Relaxed structures from a DFT study of Cd on Os's site at the I2 stacking fault on (0001) in Os (P63/mmc)

They can include metastable forms and reference structures, such as a clean host or a free molecule. Learned potentials proposed many of the starting structures, and made any amorphous part.

A guest at one site (CdOs143), relaxed in r2SCAN:
144
Lattice="8.2144 -4.7426 0 0 9.4852 0 -1.3691 -0.7904 25.9871" pbc="T T T"
Os 6.845 -3.953 2.108
Os 2.737 -1.58 2.105
Os 5.476 -1.582 2.111
Os 1.368 0.79 2.123
Os 4.106 0.79 2.107
Os 6.844 0.79 2.112
Os 0 3.161 2.105
Os 2.737 3.161 2.107
Os 5.475 3.161 2.109
Os 1.368 5.533 2.111
Os 4.106 5.532 2.112
Os -0.001 7.905 2.108
Os 4.107 -2.372 4.268
Os 6.844 -2.371 4.276
Os -0.003 -0.001 4.267
Os 2.74 -0.001 4.268
Os 5.476 -0.002 4.267
Os 1.369 2.374 4.268
Os 4.107 2.371 4.276
Os 6.842 2.37 4.267
Os 0 4.743 4.268
Os 2.737 4.743 4.267
Os 5.474 4.741 4.267
Os 1.369 7.113 4.276
Os 6.843 -3.953 6.427
Os 2.74 -1.583 6.426
Os 5.484 -1.585 6.445
Os 1.369 0.79 6.43
Os 4.11 0.789 6.428
Os 6.846 0.791 6.435
Os -0.001 3.164 6.426
Os 2.739 3.165 6.428
Os 5.47 3.158 6.442
Os 1.369 5.542 6.445
Os 4.108 5.533 6.435
Os -0.002 7.902 6.427
Os -0.012 -0.007 8.534
Os 2.751 -0.006 8.536
Os 1.371 2.386 8.536
Os 4.111 -2.37 8.571
Os 6.865 -2.382 8.593
Os 5.479 -0.001 8.569
Os 4.09 2.361 8.592
Os 6.844 2.372 8.569
Os 0.003 4.745 8.571
Os 2.739 4.746 8.569
Os 5.477 4.741 8.569
Os 1.369 7.136 8.593
Os 5.474 -1.585 10.74
Os 6.842 0.789 10.729
Os 5.472 3.159 10.739
Os 1.364 5.533 10.74
Os 4.104 5.531 10.729
Os 6.746 -3.973 10.755
Os 2.801 -1.655 10.755
Cd 1.368 0.79 10.822
Os 4.202 0.77 10.756
Os -0.033 3.253 10.755
Os 2.768 3.254 10.756
Os -0.068 7.829 10.755
Os 5.509 -3.146 13.009
Os 4.082 -0.775 12.981
Os 6.852 -0.817 13.007
Os 5.451 1.593 13.007
Os 1.37 3.923 12.981
Os 4.105 3.924 13.007
Os 6.875 3.969 12.983
Os 0.03 6.344 13.009
Os 2.718 6.342 13.007
Os 1.371 -0.859 13.067
Os -0.059 1.617 13.067
Os 2.803 1.618 13.066
Os 4.107 -2.373 15.17
Os 6.838 -2.366 15.169
Os -0.002 -0.001 15.17
Os 2.738 -0.001 15.169
Os 5.476 -0.001 15.172
Os 1.369 2.372 15.169
Os 4.114 2.375 15.17
Os 6.844 2.37 15.171
Os -0.001 4.743 15.17
Os 2.737 4.743 15.172
Os 5.474 4.742 15.171
Os 1.369 7.105 15.169
Os 5.474 -3.163 17.311
Os 1.369 -0.79 17.313
Os 4.107 -0.79 17.302
Os 6.845 -0.788 17.311
Os 0.001 1.58 17.313
Os 2.736 1.58 17.314
Os 5.478 1.579 17.31
Os 1.369 3.952 17.302
Os 4.106 3.954 17.31
Os 6.846 3.953 17.302
Os -0.002 6.323 17.311
Os 2.74 6.322 17.311
Os 4.109 -2.371 19.479
Os 6.845 -2.371 19.471
Os 0 0 19.479
Os 2.74 0 19.476
Os 5.476 0 19.48
Os 1.37 2.373 19.476
Os 4.109 2.372 19.471
Os 6.846 2.373 19.477
Os 0.001 4.744 19.479
Os 2.738 4.743 19.48
Os 5.478 4.742 19.477
Os 1.37 7.114 19.471
Os 5.477 -3.162 21.635
Os 1.37 -0.79 21.634
Os 4.108 -0.79 21.629
Os 6.846 -0.79 21.633
Os 0.001 1.581 21.634
Os 2.738 1.581 21.636
Os 5.477 1.581 21.633
Os 1.37 3.953 21.629
Os 4.108 3.953 21.633
Os 6.847 3.953 21.63
Os 0 6.325 21.635
Os 2.739 6.324 21.633
Os 4.108 -2.371 23.788
Os 6.845 -2.371 23.783
Os 0 0 23.792
Os 2.739 0 23.785
Os 5.476 0 23.788
Os 1.37 2.372 23.785
Os 4.107 2.371 23.783
Os 6.845 2.371 23.786
Os 0 4.743 23.788
Os 2.738 4.742 23.788
Os 5.476 4.742 23.786
Os 1.369 7.114 23.783
Os 5.476 -3.162 25.946
Os 1.369 -0.79 25.941
Os 4.107 -0.791 25.944
Os 6.845 -0.791 25.945
Os 0 1.581 25.941
Os 2.737 1.58 25.948
Os 5.476 1.581 25.945
Os 1.369 3.952 25.944
Os 4.107 3.952 25.945
Os 6.846 3.952 25.938
Os -0.001 6.324 25.946
Os 2.738 6.323 25.945

A guest at one site (CdOs143), relaxed in r2SCAN:
144
Lattice="8.2144 -4.7426 0 0 9.4852 0 -1.3691 -0.7904 25.9871" pbc="T T T"
Os 6.842 -3.951 2.108
Os 2.736 -1.58 2.116
Os 5.475 -1.581 2.107
Os 1.371 0.792 2.106
Os 4.107 0.791 2.107
Os 6.845 0.79 2.105
Os 0 3.16 2.116
Os 2.739 3.161 2.107
Os 5.477 3.162 2.117
Os 1.368 5.532 2.107
Os 4.107 5.533 2.105
Os -0.001 7.901 2.108
Os 4.102 -2.369 4.274
Os 6.842 -2.364 4.257
Os -0.001 0 4.275
Os 2.745 0 4.258
Os 5.476 0 4.267
Os 1.372 2.378 4.258
Os 4.111 2.373 4.273
Os 6.841 2.364 4.259
Os -0.001 4.737 4.274
Os 2.738 4.742 4.267
Os 5.468 4.742 4.259
Os 1.374 7.108 4.257
Os 6.83 -3.944 6.375
Os 2.728 -1.574 6.44
Os 5.472 -1.577 6.432
Os 1.386 0.8 6.375
Os 4.112 0.792 6.432
Os 6.844 0.785 6.432
Os 0.001 3.149 6.44
Os 2.742 3.165 6.432
Os 5.488 3.169 6.441
Os 1.371 5.527 6.432
Os 4.102 5.534 6.432
Os -0.001 7.887 6.375
Os 4.106 -2.369 8.58
Os 6.83 -2.335 8.582
Cd 0 0 8.643
Os 2.778 -0.004 8.583
Os 5.478 0.001 8.584
Os 6.823 2.34 8.584
Os 1.385 2.408 8.583
Os 4.11 2.373 8.578
Os 0.001 4.741 8.58
Os 2.74 4.743 8.584
Os 5.438 4.739 8.584
Os 1.393 7.083 8.582
Os 2.713 -1.574 10.731
Os -0.007 3.137 10.731
Os 5.488 3.169 10.731
Os 6.76 -3.905 10.846
Os 5.467 -1.602 10.753
Os 1.453 0.839 10.845
Os 4.093 0.808 10.754
Os 6.864 0.791 10.755
Os 2.746 3.14 10.754
Os 1.346 5.535 10.753
Os 4.117 5.549 10.755
Os -0.002 7.807 10.846
Os 5.477 -3.164 12.992
Os 1.354 -0.777 12.997
Os 4.13 -0.781 13.017
Os 6.835 -0.774 13.016
Os 0.004 1.561 12.997
Os 2.732 1.577 12.991
Os 5.478 1.563 13.014
Os 1.389 3.967 13.017
Os 4.092 3.963 13.014
Os 6.867 3.965 13.003
Os -0.002 6.325 12.992
Os 2.747 6.306 13.016
Os 4.097 -2.366 15.175
Os 6.842 -2.371 15.175
Os 0 0 15.173
Os 2.739 -0.001 15.173
Os 5.475 -0.001 15.163
Os 1.369 2.372 15.173
Os 4.114 2.375 15.177
Os 6.844 2.369 15.173
Os -0.001 4.731 15.175
Os 2.737 4.742 15.163
Os 5.474 4.743 15.173
Os 1.368 7.11 15.175
Os 5.475 -3.161 17.303
Os 1.369 -0.792 17.308
Os 4.107 -0.79 17.315
Os 6.844 -0.792 17.313
Os -0.001 1.581 17.308
Os 2.739 1.581 17.303
Os 5.476 1.58 17.31
Os 1.369 3.951 17.315
Os 4.107 3.953 17.31
Os 6.844 3.951 17.311
Os 0.001 6.322 17.303
Os 2.736 6.323 17.313
Os 4.108 -2.371 19.474
Os 6.846 -2.372 19.477
Os 0 0 19.47
Os 2.738 0.002 19.473
Os 5.477 0 19.466
Os 1.37 2.37 19.473
Os 4.109 2.372 19.476
Os 6.846 2.373 19.473
Os 0 4.743 19.474
Os 2.739 4.743 19.466
Os 5.478 4.743 19.473
Os 1.369 7.115 19.477
Os 5.477 -3.161 21.628
Os 1.37 -0.79 21.631
Os 4.108 -0.79 21.633
Os 6.845 -0.79 21.632
Os 0.001 1.581 21.631
Os 2.739 1.581 21.628
Os 5.477 1.581 21.631
Os 1.37 3.953 21.633
Os 4.108 3.953 21.631
Os 6.846 3.953 21.641
Os 0.001 6.324 21.628
Os 2.738 6.323 21.632
Os 4.107 -2.371 23.785
Os 6.845 -2.371 23.787
Os 0.001 0.001 23.779
Os 2.738 0 23.784
Os 5.476 0 23.781
Os 1.369 2.371 23.784
Os 4.108 2.372 23.788
Os 6.846 2.371 23.781
Os 0.001 4.742 23.785
Os 2.738 4.742 23.781
Os 5.476 4.743 23.781
Os 1.369 7.113 23.787
Os 5.477 -3.162 25.935
Os 1.368 -0.79 25.936
Os 4.107 -0.79 25.943
Os 6.845 -0.791 25.942
Os 0 1.58 25.936
Os 2.739 1.581 25.94
Os 5.476 1.582 25.936
Os 1.369 3.952 25.943
Os 4.108 3.952 25.936
Os 0 6.324 25.935
Os 2.737 6.324 25.942
Os 6.846 3.952 25.951

A guest at one site (CdOs143), relaxed in r2SCAN:
144
Lattice="8.2144 -4.7426 0 0 9.4852 0 -1.3691 -0.7904 25.9871" pbc="T T T"
Os 6.836 -3.951 2.1
Os 2.74 -1.589 2.099
Os 5.48 -1.584 2.111
Os 1.368 0.79 2.112
Os 4.116 0.792 2.099
Os 6.845 0.79 2.106
Os -0.006 3.167 2.099
Os 2.744 3.168 2.099
Os 5.471 3.159 2.11
Os 1.369 5.538 2.111
Os 4.107 5.532 2.106
Os -0.004 7.896 2.1
Os -0.025 -0.014 4.203
Os 2.762 -0.013 4.201
Os 1.369 2.398 4.201
Os 4.111 -2.37 4.264
Os 6.853 -2.376 4.277
Os 5.477 -0.004 4.265
Os 4.099 2.367 4.277
Os 6.84 2.372 4.264
Os 0.003 4.746 4.264
Os 2.735 4.745 4.265
Os 5.474 4.738 4.264
Os 1.369 7.123 4.277
Os 6.8 -3.951 6.445
Os 2.762 -1.622 6.446
Os 5.476 -1.581 6.446
Cd 1.37 0.791 6.419
Os 4.154 0.792 6.445
Os 6.846 0.791 6.445
Os -0.024 3.202 6.446
Os 2.763 3.201 6.445
Os 5.477 3.162 6.447
Os 1.369 5.532 6.446
Os 4.108 5.533 6.445
Os -0.022 7.864 6.445
Os 4.115 -2.374 8.596
Os 6.854 -2.375 8.582
Os 5.484 -0.003 8.597
Os 4.101 2.368 8.582
Os 6.84 2.368 8.597
Os 5.471 4.739 8.597
Os 0.001 4.751 8.596
Os 2.739 4.751 8.597
Os 1.371 7.123 8.582
Os -0.013 -0.008 8.652
Os 2.752 -0.005 8.653
Os 1.371 2.386 8.653
Os 5.467 -1.578 10.748
Os 1.362 0.786 10.744
Os 1.367 5.524 10.748
Os 6.835 -3.971 10.764
Os 2.753 -1.58 10.765
Os 4.114 0.77 10.763
Os 6.839 0.787 10.757
Os 0.008 3.174 10.765
Os 2.724 3.178 10.763
Os 5.478 3.163 10.752
Os 4.101 5.529 10.757
Os -0.021 7.905 10.764
Os 5.487 -3.157 13.012
Os 1.374 -0.808 13.015
Os 4.105 -0.786 13.006
Os 6.851 -0.796 13.011
Os -0.013 1.594 13.015
Os 2.759 1.593 13.017
Os 5.473 1.588 13.01
Os 1.371 3.948 13.006
Os 4.112 3.946 13.01
Os 6.851 3.955 13.007
Os 0.01 6.33 13.012
Os 2.736 6.331 13.011
Os 4.106 -2.373 15.17
Os 6.844 -2.371 15.169
Os 0 0 15.168
Os 2.737 0 15.166
Os 5.476 -0.001 15.171
Os 1.368 2.37 15.166
Os 4.107 2.371 15.17
Os 6.844 2.37 15.169
Os -0.002 4.743 15.17
Os 2.737 4.743 15.171
Os 5.474 4.742 15.169
Os 1.368 7.113 15.169
Os 5.476 -3.163 17.306
Os 1.368 -0.79 17.305
Os 4.106 -0.79 17.303
Os 6.845 -0.79 17.306
Os 0 1.58 17.305
Os 2.736 1.58 17.306
Os 5.476 1.58 17.305
Os 1.368 3.951 17.303
Os 4.106 3.952 17.305
Os 6.846 3.953 17.303
Os -0.001 6.324 17.306
Os 2.738 6.323 17.306
Os 4.109 -2.37 19.472
Os 6.846 -2.371 19.47
Os 0 0 19.479
Os 2.74 0 19.47
Os 5.476 0 19.472
Os 1.37 2.373 19.47
Os 4.108 2.372 19.47
Os 6.845 2.373 19.471
Os 0.002 4.744 19.472
Os 2.738 4.743 19.472
Os 5.477 4.742 19.471
Os 1.37 7.114 19.47
Os 5.477 -3.162 21.629
Os 1.37 -0.79 21.626
Os 4.108 -0.791 21.628
Os 6.846 -0.789 21.628
Os 0.001 1.581 21.626
Os 2.739 1.581 21.63
Os 5.477 1.581 21.628
Os 1.369 3.953 21.628
Os 4.108 3.952 21.628
Os 6.846 3.953 21.626
Os 0 6.324 21.629
Os 2.739 6.324 21.628
Os 4.108 -2.372 23.78
Os 6.846 -2.371 23.776
Os 0 0 23.79
Os 2.738 0 23.776
Os 5.476 0 23.781
Os 1.369 2.371 23.776
Os 4.107 2.371 23.778
Os 6.845 2.372 23.776
Os 0 4.743 23.78
Os 2.738 4.743 23.781
Os 5.477 4.742 23.776
Os 1.369 7.114 23.776
Os 5.477 -3.162 25.943
Os 1.372 -0.792 25.938
Os 4.107 -0.792 25.939
Os 6.846 -0.79 25.939
Os 0 1.584 25.938
Os 2.737 1.58 25.943
Os 5.475 1.581 25.938
Os 1.368 3.953 25.939
Os 4.107 3.951 25.938
Os 6.842 3.95 25.937
Os 0 6.324 25.943
Os 2.739 6.323 25.939

A guest at one site (CdOs143), relaxed in r2SCAN:
144
Lattice="8.2144 -4.7426 0 0 9.4852 0 -1.3691 -0.7904 25.9871" pbc="T T T"
Os 6.799 -3.95 2.116
Os 2.758 -1.622 2.116
Os 5.474 -1.58 2.115
Cd 1.369 0.79 2.121
Os 4.152 0.793 2.116
Os 6.844 0.79 2.116
Os -0.025 3.2 2.116
Os 2.763 3.2 2.116
Os 5.477 3.162 2.115
Os 1.369 5.531 2.115
Os 4.106 5.532 2.116
Os -0.021 7.863 2.116
Os 4.11 -2.371 4.287
Os 6.854 -2.377 4.272
Os 5.478 -0.004 4.287
Os 4.098 2.366 4.272
Os 6.841 2.371 4.287
Os 0.002 4.745 4.287
Os 2.736 4.746 4.287
Os 5.474 4.738 4.287
Os 1.369 7.124 4.272
Os -0.024 -0.014 4.351
Os 2.761 -0.013 4.351
Os 1.369 2.398 4.351
Os 5.483 -1.584 6.447
Os 1.369 0.79 6.447
Os 5.471 3.159 6.448
Os 1.369 5.54 6.447
Os 6.838 -3.949 6.462
Os 2.74 -1.589 6.463
Os 4.116 0.793 6.462
Os 6.846 0.791 6.454
Os -0.006 3.168 6.463
Os 2.745 3.168 6.462
Os 4.108 5.534 6.454
Os -0.002 7.896 6.462
Os 4.11 -2.371 8.593
Os 6.846 -2.37 8.59
Os -0.002 -0.001 8.593
Os 2.742 -0.001 8.594
Os 5.478 0 8.594
Os 1.37 2.375 8.594
Os 4.108 2.372 8.589
Os 6.846 2.372 8.593
Os 0.002 4.745 8.593
Os 2.739 4.744 8.594
Os 5.477 4.742 8.593
Os 1.37 7.114 8.59
Os 1.364 0.787 10.74
Os 6.844 -3.961 10.759
Os 2.74 -1.58 10.76
Os 5.471 -1.58 10.752
Os 4.106 0.783 10.758
Os 6.84 0.787 10.75
Os 0.001 3.163 10.76
Os 2.731 3.165 10.758
Os 5.475 3.161 10.755
Os 1.367 5.528 10.752
Os 4.101 5.53 10.75
Os -0.009 7.907 10.759
Os 5.485 -3.16 13.005
Os 1.376 -0.796 13.002
Os 4.107 -0.789 12.999
Os 6.852 -0.794 13.002
Os -0.001 1.59 13.002
Os 2.744 1.584 13.007
Os 5.476 1.587 13.001
Os 4.112 3.949 13.001
Os 1.37 3.951 12.999
Os 6.846 3.953 12.998
Os 0.006 6.33 13.005
Os 2.738 6.331 13.002
Os 4.107 -2.373 15.162
Os 6.845 -2.372 15.161
Os -0.001 -0.001 15.167
Os 2.737 0 15.161
Os 5.476 -0.001 15.162
Os 1.369 2.37 15.161
Os 4.106 2.37 15.162
Os 6.845 2.37 15.161
Os -0.001 4.743 15.162
Os 2.737 4.743 15.162
Os 5.475 4.742 15.161
Os 1.368 7.114 15.161
Os 5.475 -3.163 17.302
Os 1.368 -0.79 17.296
Os 4.107 -0.791 17.298
Os 6.844 -0.79 17.3
Os 0 1.58 17.296
Os 2.737 1.58 17.302
Os 5.476 1.58 17.299
Os 1.369 3.952 17.298
Os 4.106 3.953 17.299
Os 6.846 3.952 17.296
Os -0.001 6.323 17.302
Os 2.738 6.322 17.3
Os 4.108 -2.371 19.464
Os 6.846 -2.372 19.459
Os 0 0 19.477
Os 2.738 0 19.459
Os 5.477 0 19.467
Os 1.369 2.371 19.459
Os 4.107 2.371 19.462
Os 6.846 2.373 19.46
Os 0.001 4.744 19.464
Os 2.739 4.743 19.467
Os 5.478 4.742 19.46
Os 1.369 7.115 19.459
Os 5.477 -3.162 21.629
Os 1.372 -0.791 21.622
Os 4.108 -0.791 21.621
Os 6.846 -0.79 21.622
Os 0.001 1.584 21.622
Os 2.738 1.581 21.629
Os 5.476 1.581 21.621
Os 1.37 3.953 21.621
Os 4.107 3.952 21.621
Os 6.844 3.951 21.622
Os 0.001 6.324 21.629
Os 2.739 6.324 21.622
Os 4.112 -2.374 23.784
Os 6.84 -2.365 23.768
Os 0 0 23.783
Os 2.747 0.001 23.768
Os 5.476 0 23.778
Os 1.374 2.378 23.768
Os 4.103 2.369 23.782
Os 6.842 2.364 23.769
Os 0 4.748 23.784
Os 2.738 4.743 23.778
Os 5.468 4.744 23.769
Os 1.372 7.106 23.768
Os 2.742 -3.162 25.936
Os 5.485 -3.167 25.95
Os 1.39 -0.802 25.874
Os 4.11 -0.794 25.936
Os 0.001 1.604 25.874
Os 2.729 1.576 25.949
Os 5.472 1.58 25.936
Os 4.105 3.948 25.936
Os 6.825 3.94 25.875
Os -1.367 3.956 25.936
Os 1.368 3.956 25.936
Os 0 6.334 25.95

A guest at one site (CdOs143), relaxed in r2SCAN:
144
Lattice="8.2144 -4.7426 0 0 9.4852 0 -1.3691 -0.7904 25.9871" pbc="T T T"
Os 2.728 -1.576 2.112
Os 5.471 -1.582 2.127
Os 4.109 0.795 2.128
Os 6.847 0.786 2.128
Os -0.001 3.151 2.112
Os 2.743 3.161 2.128
Os 5.484 3.166 2.112
Os 1.365 5.529 2.127
Os 4.104 5.537 2.128
Os 6.823 -3.941 2.188
Os 1.39 0.802 2.187
Os -0.002 7.879 2.188
Os 4.102 -2.369 4.279
Os 6.842 -2.364 4.295
Os 0 0 4.277
Os 2.746 -0.001 4.293
Os 5.476 0 4.284
Os 1.372 2.379 4.293
Os 4.111 2.374 4.281
Os 6.839 2.364 4.294
Os -0.001 4.737 4.279
Os 2.738 4.742 4.284
Os 5.467 4.741 4.294
Os 1.374 7.108 4.295
Os 2.739 -1.581 6.447
Os 0.001 3.162 6.447
Os 5.477 3.162 6.447
Os 6.843 -3.951 6.453
Os 5.476 -1.58 6.453
Os 1.372 0.792 6.454
Os 4.109 0.79 6.453
Os 6.846 0.79 6.455
Os 2.739 3.163 6.453
Os 1.37 5.532 6.453
Os 4.107 5.534 6.455
Os 0 7.902 6.453
Os 4.107 -2.37 8.592
Os 6.846 -2.371 8.596
Os 0.001 0.001 8.581
Os 2.739 0.001 8.594
Os 5.477 0 8.59
Os 1.37 2.372 8.594
Os 4.109 2.372 8.592
Os 6.846 2.373 8.595
Os 0.001 4.742 8.592
Os 2.739 4.743 8.59
Os 5.478 4.743 8.595
Os 1.369 7.115 8.596
Os 2.731 -1.584 10.746
Os 5.474 -1.585 10.748
Os 4.102 0.791 10.749
Os -0.006 3.157 10.746
Os 2.736 3.157 10.749
Os 5.469 3.157 10.745
Os 1.365 5.533 10.748
Os 6.839 -3.95 10.751
Os 1.368 0.79 10.755
Os 6.844 0.791 10.75
Os 4.107 5.532 10.75
Os -0.001 7.897 10.751
Os 5.477 -3.162 12.998
Os 1.371 -0.784 12.999
Os 4.113 -0.786 13.002
Os 6.847 -0.784 13.002
Os 0.007 1.579 12.999
Os 2.737 1.58 12.999
Os 5.482 1.579 13.001
Os 1.376 3.955 13.002
Os 4.109 3.958 13.001
Os 6.852 3.956 13.012
Os 0 6.324 12.998
Os 2.745 6.321 13.002
Os 4.106 -2.371 15.159
Os 6.844 -2.371 15.16
Os -0.001 -0.001 15.156
Os 2.738 -0.001 15.159
Os 5.475 -0.001 15.158
Os 1.368 2.371 15.159
Os 4.107 2.371 15.161
Os 6.845 2.371 15.156
Os -0.001 4.741 15.159
Os 2.737 4.742 15.158
Os 5.475 4.742 15.156
Os 1.369 7.113 15.16
Os 5.476 -3.162 17.291
Os 1.368 -0.79 17.291
Os 4.106 -0.791 17.297
Os 6.845 -0.792 17.296
Os 0 1.58 17.291
Os 2.739 1.581 17.294
Os 5.476 1.581 17.292
Os 1.368 3.952 17.297
Os 4.107 3.952 17.292
Os 6.845 3.952 17.306
Os 0 6.324 17.291
Os 2.737 6.324 17.296
Os 4.107 -2.371 19.463
Os 6.846 -2.372 19.469
Os 0.004 0.002 19.461
Os 2.739 0.002 19.462
Os 5.478 0 19.462
Os 1.371 2.371 19.462
Os 4.109 2.373 19.469
Os 6.846 2.368 19.461
Os 0 4.742 19.463
Os 2.739 4.744 19.462
Os 5.473 4.745 19.461
Os 1.369 7.115 19.469
Os 5.475 -3.154 21.614
Os 1.378 -0.791 21.614
Os 4.108 -0.79 21.621
Os 6.846 -0.796 21.628
Os 0.003 1.589 21.614
Os 2.743 1.584 21.628
Os 5.472 1.575 21.614
Os 1.37 3.953 21.621
Os 4.1 3.951 21.614
Os 6.847 3.953 21.626
Os 0.006 6.318 21.614
Os 2.734 6.327 21.628
Os 0.021 0.012 23.715
Os 6.844 2.349 23.715
Os 5.456 4.753 23.715
Os 4.103 -2.37 23.774
Os 6.845 -2.382 23.789
Os 2.742 0.003 23.774
Os 5.477 -0.004 23.774
Os 1.374 2.373 23.774
Os 4.116 2.377 23.789
Os -0.001 4.738 23.774
Os 2.735 4.746 23.774
Os 1.359 7.119 23.789
Os 5.454 -3.12 25.947
Os 1.416 -0.792 25.946
Os 4.107 -0.79 25.948
Os 6.845 -0.79 25.947
Os 5.451 1.541 25.947
Os 0.022 1.622 25.946
Os 2.737 1.58 25.947
Os 4.06 3.95 25.947
Os 1.369 3.952 25.948
Cd 6.845 3.952 25.946
Os 0.025 6.283 25.947
Os 2.739 6.323 25.947
